Relaxed point defects in ScRhTe (F-43m)

Each is one defect in a periodic cell, named by the atoms that it adds and removes. Nearby atoms may have rearranged, and its site needn't be the most stable one. Unless it was free, the lattice is the bulk crystal's, which may come from another functional.

Te in place of one Sc atom (Rh16Sc15Te17, charge -4, atomic moments summing to 0.8 μB), loosely relaxed in r2SCAN:
48
Lattice="-6.276 6.276 -6.276 6.276 6.276 -6.276 -6.276 -6.276 -6.276" pbc="T T T"
Te -3.134 3.13 -15.642
Rh -4.719 4.712 -14.159
Rh -1.79 1.74 -13.953
Sc -6.301 6.249 -12.766
Sc -9.567 2.976 -12.617
Te -6.306 3.095 -12.586
Te -3.151 6.302 -12.572
Sc -3.113 9.433 -12.554
Sc -6.172 -0.041 -12.503
Te -3.148 -0.004 -12.477
Sc -3.237 3.206 -12.476
Sc -0.026 6.379 -12.523
Te -0.005 9.404 -12.469
Te -0.133 3.482 -12.404
Rh -4.645 7.904 -11.1
Rh -4.75 1.611 -10.92
Rh 1.545 1.617 -10.911
Rh 1.621 7.791 -10.914
Rh -1.69 10.861 -10.869
Rh -1.723 4.858 -10.842
Te -6.356 6.116 -10.013
Te -0.045 -0.039 -9.511
Sc -9.42 -0.005 -9.442
Te -6.274 -0.002 -9.379
Sc -3.164 -0.034 -9.408
Te -3.145 3.136 -9.367
Te 3.115 3.124 -9.431
Sc -6.253 3.232 -9.377
Sc -0.02 3.151 -9.405
Te 0.004 6.281 -9.375
Te -3.185 9.362 -9.389
Sc -0.025 9.387 -9.41
Sc -3.325 6.28 -9.256
Rh -4.728 -1.553 -7.864
Rh -1.576 1.548 -7.871
Rh -7.858 1.589 -7.876
Rh 1.588 4.697 -7.857
Rh -1.544 7.818 -7.854
Rh -4.517 4.489 -7.666
Te -3.186 -0.038 -6.303
Te 0.03 3.117 -6.286
Sc -3.064 3.034 -6.188
Te -2.782 6.115 -6.162
Rh -1.784 -1.782 -4.922
Rh -1.418 4.543 -4.562
Sc -3.022 0.019 -3.086
Sc 0.018 2.917 -2.978
Te 0.567 0.581 -0.767

Te in place of one Rh atom (Rh15Sc16Te17, charge +1), loosely relaxed in r2SCAN:
48
Lattice="-6.276 6.276 -6.276 6.276 6.276 -6.276 -6.276 -6.276 -6.276" pbc="T T T"
Sc -2.965 6.096 -15.513
Rh -4.701 4.676 -14.107
Rh -1.535 7.802 -14.07
Te -0.198 3.236 -12.69
Sc -3.182 3.142 -12.572
Sc -0.027 6.27 -12.552
Te -3.158 0.013 -12.545
Sc 0.004 0.062 -12.495
Te -6.265 3.121 -12.547
Te -3.173 6.286 -12.53
Te -0.004 9.426 -12.538
Rh -4.723 1.561 -10.996
Rh 1.526 7.84 -10.991
Te -10.371 1.69 -10.87
Rh -1.625 4.725 -10.937
Sc -0.014 3.093 -9.465
Sc -3.171 6.269 -9.473
Te -6.265 0.009 -9.434
Sc -3.183 -0.015 -9.416
Sc -6.235 3.131 -9.425
Te -3.154 3.116 -9.441
Te -0.012 6.257 -9.434
Sc 3.104 6.342 -9.43
Sc -0.039 9.393 -9.423
Te 3.096 9.387 -9.438
Te -0.199 -0.135 -9.32
Te 3.424 3.483 -9.072
Rh -4.701 -1.55 -7.881
Rh -4.785 4.674 -7.883
Rh 4.645 7.781 -7.889
Rh -1.565 7.856 -7.885
Rh -1.625 1.62 -7.832
Rh 1.486 4.723 -7.833
Sc -2.966 -2.955 -6.463
Te -2.988 6.011 -6.546
Te -3.173 0.026 -6.271
Sc -0.028 0.004 -6.286
Sc -3.171 3.084 -6.288
Te -0.012 3.122 -6.3
Sc 0.002 6.268 -6.288
Sc 3.104 3.126 -6.214
Rh -1.536 -1.515 -4.755
Rh 4.644 4.668 -4.777
Rh 1.525 1.566 -4.716
Rh -1.565 4.672 -4.7
Sc -0.039 3.134 -3.163
Te 3.097 3.119 -3.171
Te -0.005 0.018 -3.131

Te in place of one Rh atom (Rh15Sc16Te17, charge +3), loosely relaxed in r2SCAN:
48
Lattice="-6.276 6.276 -6.276 6.276 6.276 -6.276 -6.276 -6.276 -6.276" pbc="T T T"
Te -6.48 6.011 -15.444
Rh -7.832 1.602 -14.15
Rh -4.642 4.667 -14.106
Sc -9.324 3.225 -12.669
Te -3.148 6.292 -12.556
Te -3.126 0.016 -12.537
Te -6.271 3.113 -12.539
Sc -3.17 3.12 -12.55
Sc -6.268 6.254 -12.509
Rh -4.707 1.551 -10.998
Rh -1.577 4.722 -10.977
Rh -4.703 7.826 -10.989
Rh -1.562 10.965 -11.029
Rh -7.834 -1.597 -10.945
Te 1.547 1.755 -10.894
Sc -3.139 6.253 -9.464
Sc -9.361 -0.09 -9.365
Te -6.279 0.016 -9.44
Sc -3.161 -0.006 -9.429
Sc -6.238 3.113 -9.441
Te -3.147 3.109 -9.444
Te -6.263 6.288 -9.424
Te 0.014 6.295 -9.439
Te -3.147 9.393 -9.437
Sc 0.007 9.358 -9.417
Sc -0.127 3.277 -9.274
Te 3.383 3.411 -9.147
Rh -4.658 -1.555 -7.878
Rh -7.852 1.548 -7.852
Rh -4.782 4.654 -7.896
Rh -1.579 1.585 -7.833
Rh 1.534 4.728 -7.826
Te -6.501 -2.876 -6.548
Te -2.963 6.027 -6.523
Te -3.146 0.006 -6.263
Sc -6.27 0.054 -6.296
Te -6.264 3.125 -6.269
Sc -3.135 3.089 -6.299
Te 0.015 3.116 -6.259
Sc -6.294 6.203 -6.336
Sc 0.012 6.268 -6.283
Sc 3.135 3.134 -6.221
Rh -1.566 -1.563 -4.73
Rh -4.702 1.566 -4.723
Te -3.146 3.12 -3.16
Sc 0.011 3.131 -3.198
Sc -3.137 0.061 -3.138
Rh -1.554 1.539 -1.576

Te in place of one Rh atom (Rh15Sc16Te17, charge -1), loosely relaxed in r2SCAN:
48
Lattice="-6.276 6.276 -6.276 6.276 6.276 -6.276 -6.276 -6.276 -6.276" pbc="T T T"
Sc -3.122 6.227 -15.643
Te -6.533 6.01 -15.419
Rh -7.82 1.653 -14.158
Rh -4.64 4.642 -14.057
Rh -1.54 7.755 -14.076
Te -0.314 3.451 -12.857
Sc -0.022 6.307 -12.552
Sc -6.264 -0.001 -12.545
Te -3.159 0.019 -12.528
Te -6.277 3.119 -12.529
Sc -3.18 3.136 -12.547
Te -3.167 6.288 -12.538
Te 0.005 9.398 -12.535
Rh -4.719 1.565 -10.978
Rh 1.557 7.844 -10.98
Rh -7.814 -1.616 -10.89
Rh -1.625 4.753 -10.886
Te -6.281 0.019 -9.428
Sc -3.17 0.001 -9.413
Sc -6.265 3.134 -9.41
Te -3.157 3.12 -9.428
Sc -0.058 3.203 -9.35
Sc -3.145 6.274 -9.437
Te 0.006 6.291 -9.422
Sc 3.132 6.3 -9.408
Sc -0.019 9.386 -9.407
Te 3.11 9.402 -9.422
Te 3.388 3.409 -9.127
Rh -4.63 -1.511 -7.903
Rh -4.804 4.647 -7.901
Rh 4.654 7.749 -7.886
Rh -1.62 1.648 -7.801
Rh 1.474 4.768 -7.781
Te -2.873 5.98 -6.553
Sc -3.082 -3.05 -6.362
Te -3.165 0.019 -6.259
Sc -3.14 3.106 -6.276
Te 0.006 3.125 -6.26
Sc -6.346 6.201 -6.349
Sc -0.019 -0.005 -6.248
Sc 3.135 3.141 -6.244
Te -4.727 -4.676 -4.764
Rh -1.542 -1.531 -4.788
Rh 4.657 4.664 -4.785
Rh 1.557 1.566 -4.708
Te 0.005 0.012 -3.152
Sc -0.02 3.138 -3.167
Te 3.111 3.125 -3.153

Te in place of one Rh atom (Rh15Sc16Te17, charge +2, atomic moments summing to 0.8 μB), loosely relaxed in r2SCAN:
48
Lattice="-6.276 6.276 -6.276 6.276 6.276 -6.276 -6.276 -6.276 -6.276" pbc="T T T"
Sc -6.27 6.265 -18.771
Sc -3.059 6.159 -15.586
Rh -4.679 4.661 -14.099
Rh -1.564 7.815 -14.102
Te -0.22 3.297 -12.752
Te -3.163 6.28 -12.551
Sc -0.02 6.298 -12.554
Te -3.145 0.011 -12.538
Te -6.261 3.115 -12.541
Sc -3.192 3.121 -12.549
Te -0.003 9.41 -12.541
Rh -1.625 10.925 -11.051
Rh -4.716 1.549 -10.986
Rh -1.592 4.703 -10.963
Rh 1.541 7.843 -10.982
Te -10.538 1.795 -10.931
Sc -3.154 6.253 -9.474
Te -6.288 0.01 -9.434
Sc -3.18 -0.025 -9.41
Sc -6.228 3.123 -9.426
Te -3.146 3.112 -9.438
Sc -0.044 3.132 -9.376
Te 0 6.26 -9.436
Sc 3.123 6.348 -9.415
Sc -0.033 9.378 -9.412
Te 3.108 9.401 -9.432
Te -0.188 -0.171 -9.302
Te 3.42 3.473 -9.098
Rh -4.711 -1.558 -7.871
Rh -4.777 4.667 -7.874
Rh -1.561 7.843 -7.88
Rh 4.679 7.806 -7.861
Rh -1.615 1.609 -7.824
Rh 1.5 4.717 -7.828
Sc -2.941 -2.937 -6.481
Te -2.985 6.018 -6.537
Te -3.167 0.029 -6.265
Sc -0.017 -0.01 -6.278
Sc -3.16 3.084 -6.281
Te -0.008 3.12 -6.282
Sc 0.008 6.264 -6.278
Sc 3.106 3.115 -6.217
Rh -1.531 -1.516 -4.743
Rh 1.542 1.55 -4.718
Rh -1.58 4.683 -4.696
Sc -0.024 3.129 -3.185
Te 3.101 3.11 -3.173
Te 0.005 0.018 -3.127

One Rh vacancy (Rh35Sc36Te36, charge +1), relaxed in r2SCAN:
107
Lattice="0 -6.276 12.552 12.552 0 6.276 -6.276 12.552 0" pbc="T T T"
Sc 0.037 0.034 0.034
Rh -1.556 4.696 1.594
Te 0.014 0.012 3.119
Sc 3.107 0.034 3.107
Sc 0.031 3.11 3.109
Te 3.115 3.117 3.118
Sc -3.134 6.272 3.142
Te -0.003 6.272 3.136
Sc 3.136 6.28 3.138
Te -3.142 9.409 3.134
Sc -0.002 9.421 3.143
Rh 1.593 -1.552 4.694
Rh 4.693 1.55 4.695
Rh -1.557 1.595 4.696
Rh 1.543 4.698 4.698
Rh -1.569 7.849 4.705
Rh 4.705 7.844 4.706
Rh 1.57 10.992 4.708
Sc 0.005 0.005 6.28
Te 3.132 -0.002 6.276
Sc 6.272 0 6.273
Te 9.412 -0.003 6.273
Sc -3.135 3.141 6.277
Te -0.005 3.133 6.278
Sc 3.132 3.135 6.281
Te 6.264 3.128 6.269
Sc 9.414 3.134 6.28
Te -3.143 6.273 6.272
Sc -0.003 6.275 6.277
Te 3.128 6.266 6.269
Sc 6.275 6.271 6.275
Te 9.415 6.26 6.279
Te -6.271 9.415 6.265
Sc -3.134 9.421 6.272
Te -0.004 9.41 6.274
Sc 3.141 9.417 6.274
Te 6.273 9.406 6.272
Rh 4.703 -1.564 7.845
Rh 1.566 1.57 7.848
Rh 7.846 1.572 7.842
Rh 4.701 4.705 7.842
Rh 1.569 7.849 7.846
Rh 7.849 7.847 7.844
Rh -4.705 7.853 7.847
Rh 4.721 10.999 7.821
Rh -1.571 4.713 7.851
Sc 0.008 -3.138 9.414
Te 3.135 -3.14 9.412
Sc 6.277 -3.133 9.418
Te 0.001 -0.007 9.424
Sc 3.141 -0.001 9.422
Te 6.271 -0.003 9.41
Sc 9.414 0.006 9.409
Te -3.144 3.138 9.42
Sc -0.002 3.142 9.422
Te 3.129 3.134 9.418
Sc 6.273 3.139 9.415
Te 9.408 3.132 9.411
Sc -3.14 6.284 9.415
Te -0.009 6.279 9.419
Sc 3.139 6.279 9.415
Te 6.273 6.267 9.408
Te 3.141 9.416 9.406
Sc 6.283 9.412 9.408
Rh 1.593 -1.577 11
Rh 7.851 -1.562 10.982
Rh -1.569 1.572 10.995
Rh 4.705 1.571 10.988
Rh -4.728 4.723 10.997
Rh 1.564 4.718 10.991
Rh 7.847 4.707 10.981
Rh -1.581 7.875 10.997
Rh 4.713 7.855 10.978
Te 9.418 -0.001 12.547
Te 0.017 -3.161 12.569
Sc 3.11 -3.164 12.586
Te 6.278 -3.14 12.552
Sc 9.423 -3.133 12.552
Sc 0.004 0.004 12.56
Te 3.133 -0.001 12.555
Sc 6.277 0 12.552
Sc -3.139 3.136 12.559
Te -0.008 3.142 12.559
Sc 3.14 3.144 12.555
Te 6.273 3.134 12.551
Te -3.156 6.289 12.566
Sc 0.006 6.285 12.559
Te 3.14 6.277 12.551
Sc 6.278 6.278 12.55
Rh 7.848 -4.7 14.125
Rh 4.698 -1.577 14.101
Rh 10.994 -1.564 14.123
Rh 1.566 1.572 14.124
Rh 7.848 1.57 14.125
Rh -1.58 4.725 14.146
Rh 4.712 4.714 14.125
Sc 6.281 -3.139 15.689
Te 9.422 -3.145 15.692
Te 6.27 -0.011 15.685
Sc 9.418 0 15.694
Te 3.134 3.136 15.687
Sc 6.276 3.141 15.693
Te -0.003 6.275 15.686
Sc 3.147 6.277 15.696
Te 6.277 6.275 15.687
Rh 10.999 -4.725 17.273
Rh 7.847 -1.575 17.26

One interstitial Rh atom (Rh37Sc36Te36, charge +3), relaxed in r2SCAN:
109
Lattice="0 -6.276 12.552 12.552 0 6.276 -6.276 12.552 0" pbc="T T T"
Rh 1.564 1.576 1.587
Rh -1.563 4.713 1.573
Te -0.009 0.003 3.145
Sc 3.142 -0.002 3.143
Sc 0.006 3.147 3.128
Te 3.151 3.144 3.13
Sc -3.14 6.279 3.143
Te 0.002 6.286 3.133
Te -3.135 9.405 3.142
Sc -0.002 9.416 3.143
Rh 1.58 -1.575 4.703
Rh 4.706 1.575 4.71
Rh 1.598 4.736 4.684
Rh -1.567 7.838 4.719
Rh 4.716 7.855 4.702
Rh 1.569 10.988 4.708
Rh -1.568 1.579 4.824
Sc 0.041 -0.034 6.236
Te 0.08 3.21 6.201
Te 3.136 0.005 6.279
Sc 6.282 0.002 6.275
Te 9.41 0.003 6.269
Sc 12.535 0.015 6.292
Sc 3.164 3.144 6.27
Te 6.279 3.131 6.28
Sc 9.417 3.14 6.28
Te -3.133 6.266 6.287
Sc 0.007 6.29 6.274
Te 3.149 6.284 6.27
Sc 6.278 6.277 6.28
Sc -3.135 9.412 6.279
Te -0.004 9.418 6.272
Sc 3.136 9.415 6.277
Te 6.263 9.419 6.288
Rh 4.698 -1.564 7.845
Rh -1.56 1.568 7.845
Rh 1.459 1.574 7.844
Rh -1.567 4.573 7.846
Rh 4.705 4.705 7.845
Rh 1.56 7.833 7.839
Rh 7.847 7.851 7.843
Rh 7.855 1.573 7.855
Rh -4.708 7.847 7.853
Rh 4.698 10.992 7.858
Sc 0.006 -3.149 9.42
Te 3.142 -3.146 9.416
Sc 3.158 -0.005 9.418
Te 6.269 -0.004 9.401
Sc 9.41 -0.007 9.401
Te 3.139 3.13 9.406
Sc 6.28 3.14 9.414
Te 9.421 3.134 9.417
Sc -3.144 6.285 9.422
Te -0.011 6.257 9.403
Sc 3.142 6.276 9.417
Te 6.268 6.281 9.411
Sc -0.012 9.396 9.398
Te 3.128 9.4 9.403
Sc 6.274 9.414 9.418
Te 0.076 -0.067 9.492
Te -3.223 3.21 9.486
Sc 0.043 3.17 9.46
Rh -1.573 1.574 10.873
Rh 1.597 -1.59 11.011
Rh 7.815 -1.592 10.954
Rh 4.709 1.568 10.982
Rh -4.735 4.739 11.013
Rh 1.582 4.713 10.994
Rh 7.837 4.72 10.978
Rh -1.574 7.828 10.977
Rh 4.706 7.856 10.992
Te 6.267 -3.154 12.541
Sc 9.412 -3.15 12.549
Te 9.339 -0.075 12.476
Sc 6.266 -0.007 12.545
Te -0.015 3.132 12.549
Sc 9.367 3.169 12.516
Sc 3.155 -3.154 12.567
Te 0.001 -3.144 12.558
Te 12.544 -3.136 12.562
Te -3.134 0.004 12.553
Sc 0.003 -0.004 12.569
Te 3.142 -0.003 12.557
Sc -3.148 3.144 12.573
Sc 3.139 3.138 12.556
Te 6.27 3.131 12.555
Te -3.146 6.28 12.566
Sc 0.004 6.273 12.557
Te 3.14 6.274 12.555
Sc 6.274 6.277 12.555
Rh 7.853 -4.697 14.12
Rh 4.724 -1.561 14.116
Rh 10.989 -1.433 14.126
Rh 1.562 1.575 14.112
Rh 7.95 1.572 14.123
Rh -1.572 4.705 14.12
Rh 4.713 4.705 14.125
Sc 6.283 -3.14 15.69
Te 9.42 -3.128 15.679
Sc 3.153 0.017 15.678
Te 6.279 0.003 15.686
Sc 9.371 -0.028 15.729
Te 3.128 3.139 15.686
Sc 6.258 3.143 15.697
Te 0 6.277 15.683
Sc 3.138 6.277 15.69
Te 6.261 6.281 15.694
Rh 10.982 -4.689 17.255
Rh 7.84 -1.573 17.271

One interstitial Sc atom (Rh36Sc37Te36, charge +3), relaxed in r2SCAN:
109
Lattice="0 -6.276 12.552 12.552 0 6.276 -6.276 12.552 0" pbc="T T T"
Te -3.139 6.273 0.016
Rh 1.566 1.578 1.572
Rh -1.559 4.71 1.57
Te -0.002 -0.001 3.119
Sc 3.15 0.001 3.132
Sc 0.006 3.141 3.115
Te 3.14 3.135 3.132
Sc -3.138 6.285 3.139
Te -0.006 6.277 3.142
Te -3.126 9.399 3.134
Sc 0.002 9.419 3.147
Te -0.002 12.547 3.138
Rh 1.596 -1.585 4.69
Rh 4.705 1.575 4.71
Rh 1.587 4.728 4.691
Rh -1.56 7.847 4.72
Rh 4.708 7.851 4.704
Rh 1.571 10.986 4.709
Rh -1.565 1.574 4.803
Sc 0.112 -0.103 6.169
Te 0.059 3.207 6.212
Te 3.155 0.005 6.278
Sc 6.287 0.002 6.275
Te 9.414 -0.006 6.265
Sc 12.547 0.006 6.277
Sc 3.162 3.141 6.275
Te 6.27 3.12 6.287
Sc 9.417 3.129 6.278
Te -3.138 6.293 6.28
Sc 0.007 6.308 6.28
Te 3.138 6.28 6.277
Sc 6.267 6.275 6.283
Sc -3.124 9.417 6.28
Te 0 9.423 6.278
Sc 3.139 9.418 6.276
Te 6.267 9.409 6.279
Sc -1.57 1.56 7.844
Rh 1.471 1.572 7.845
Rh -1.57 4.629 7.848
Rh 4.7 4.704 7.844
Rh 1.566 7.851 7.844
Rh 7.851 7.852 7.841
Rh 4.705 10.991 7.848
Rh 4.707 -1.555 7.854
Rh 7.858 1.567 7.851
Rh -4.705 7.85 7.857
Sc 0.003 -3.162 9.415
Te 3.139 -3.133 9.413
Sc 6.273 -3.135 9.41
Sc 3.164 0.004 9.417
Te 6.279 0.001 9.409
Sc 9.421 -0.002 9.389
Te 3.147 3.13 9.411
Sc 6.275 3.142 9.41
Te 9.419 3.132 9.399
Sc -3.139 6.305 9.421
Te -0.006 6.294 9.411
Sc 3.145 6.287 9.419
Te 6.261 6.284 9.401
Te 3.138 9.408 9.407
Sc 6.28 9.411 9.408
Te 0.059 -0.069 9.478
Te -3.207 3.203 9.474
Sc 0.097 3.251 9.518
Rh -1.574 1.57 10.889
Rh 1.586 -1.58 11.002
Rh 7.827 -1.581 10.967
Rh 4.707 1.564 10.986
Rh -4.724 4.727 11.002
Rh 1.587 4.732 11.006
Rh 7.827 4.732 10.966
Rh -1.574 7.851 10.981
Rh 4.705 7.856 10.99
Te -0.003 -3.146 12.546
Te 9.351 -0.069 12.486
Sc 9.315 3.252 12.453
Sc 9.413 -3.162 12.552
Sc 3.145 -3.141 12.561
Te 6.269 -3.145 12.551
Sc -0.002 0.001 12.578
Te 3.13 -0.002 12.555
Sc 6.253 -0.001 12.554
Sc -3.141 3.142 12.577
Te -0.013 3.13 12.566
Sc 3.138 3.139 12.565
Te 6.259 3.128 12.555
Te -3.14 6.278 12.555
Sc 0.003 6.286 12.564
Te 3.146 6.275 12.565
Sc 6.27 6.279 12.553
Te 6.274 9.396 12.554
Rh 7.846 -4.7 14.121
Rh 4.708 -1.56 14.117
Rh 10.986 -1.474 14.122
Rh 1.56 1.568 14.12
Rh 7.943 1.571 14.123
Rh -1.571 4.708 14.119
Rh 4.711 4.699 14.13
Te 9.415 -3.159 15.682
Sc 6.269 -3.145 15.693
Sc 3.138 0.009 15.686
Te 6.256 -0.003 15.687
Te 3.124 3.132 15.691
Sc 6.25 3.136 15.696
Sc 3.137 6.269 15.693
Te 6.269 6.267 15.686
Sc 9.307 -0.107 15.799
Rh 10.989 -4.702 17.252
Rh 7.826 -1.59 17.283

One Sc vacancy (Rh36Sc35Te36, charge -3), relaxed in r2SCAN:
107
Lattice="0 -6.276 12.552 12.552 0 6.276 -6.276 12.552 0" pbc="T T T"
Rh -1.566 4.721 1.569
Rh 1.671 1.669 1.666
Te 0.003 -0.006 3.054
Sc 3.134 0.019 3.127
Sc 0.024 3.128 3.122
Sc -3.136 6.278 3.134
Te 0 6.268 3.136
Sc 3.145 6.292 3.145
Te -3.144 9.412 3.132
Sc 0.001 9.419 3.138
Te -0.007 12.549 3.137
Te 3.166 3.164 3.164
Rh 1.575 -1.567 4.716
Rh -1.563 1.574 4.708
Rh 4.729 1.586 4.724
Rh 1.582 4.726 4.722
Rh -1.566 7.847 4.709
Rh 4.707 7.845 4.711
Rh 1.559 10.986 4.709
Sc 0.007 -0.001 6.233
Te 3.15 -0.004 6.264
Sc 6.316 0.007 6.279
Te 9.488 -0.002 6.273
Sc -3.129 3.134 6.263
Te 0.009 3.129 6.261
Sc 3.152 3.146 6.281
Sc 9.429 3.135 6.257
Te 6.286 3.153 6.28
Te -3.14 6.269 6.277
Sc 0.002 6.277 6.276
Te 3.14 6.283 6.285
Sc 6.28 6.318 6.281
Sc -3.141 9.415 6.276
Te 0.001 9.409 6.276
Sc 3.149 9.429 6.299
Te 6.274 9.487 6.276
Rh 4.711 -1.566 7.846
Rh 1.581 1.571 7.837
Rh 7.838 1.579 7.849
Rh -1.554 4.698 7.829
Rh -4.707 7.846 7.834
Rh 4.708 4.717 7.857
Rh 1.553 7.833 7.859
Rh 7.846 7.837 7.851
Rh 4.608 10.885 7.947
Te 3.127 -3.15 9.413
Sc -0.018 -3.149 9.42
Sc 6.264 -3.144 9.42
Te 0.004 -0.017 9.39
Sc 3.141 -0.008 9.411
Te 6.276 -0.003 9.408
Sc 9.428 -0.015 9.4
Te -3.114 3.105 9.382
Sc 0.006 3.128 9.408
Te 3.135 3.131 9.412
Sc 6.286 3.142 9.416
Te 9.42 3.133 9.404
Sc -3.152 6.256 9.425
Te -0.016 6.26 9.417
Sc 3.133 6.273 9.427
Te 6.271 6.279 9.426
Te 3.106 9.382 9.44
Sc 6.259 9.425 9.408
Rh -4.607 4.606 10.883
Rh 1.573 -1.557 10.976
Rh 7.825 -1.572 10.991
Rh -1.552 1.552 10.967
Rh 4.705 1.575 10.981
Rh 1.562 4.699 10.984
Rh 7.846 4.709 10.987
Rh -1.567 7.845 10.982
Rh 4.692 7.832 11.004
Te -0.001 -3.221 12.547
Sc 0.003 -0.036 12.546
Te 3.133 -0.008 12.548
Sc 6.274 0.005 12.549
Te 9.411 -0.005 12.53
Sc -3.147 3.144 12.533
Te -0.01 3.118 12.547
Te 6.271 9.406 12.545
Sc 3.124 -3.149 12.57
Te 6.254 -3.142 12.551
Sc 9.405 -3.139 12.552
Sc 3.137 3.139 12.561
Te 6.271 3.137 12.552
Te -3.222 6.267 12.551
Sc -0.042 6.272 12.555
Te 3.114 6.266 12.562
Sc 6.272 6.276 12.591
Rh 7.822 -4.697 14.112
Rh 10.977 -1.556 14.097
Rh 4.716 -1.545 14.127
Rh 1.571 1.569 14.122
Rh 7.853 1.563 14.099
Rh -1.559 4.703 14.121
Rh 4.701 4.707 14.114
Sc 6.278 -3.126 15.693
Te 9.383 -3.114 15.658
Te 6.275 0.015 15.686
Sc 9.419 0.001 15.679
Te 3.136 3.141 15.696
Sc 6.295 3.152 15.701
Sc 3.146 6.298 15.704
Te 6.269 6.27 15.764
Rh 10.884 -4.603 17.16
Rh 7.837 -1.543 17.251
Te 9.414 -0.002 18.821
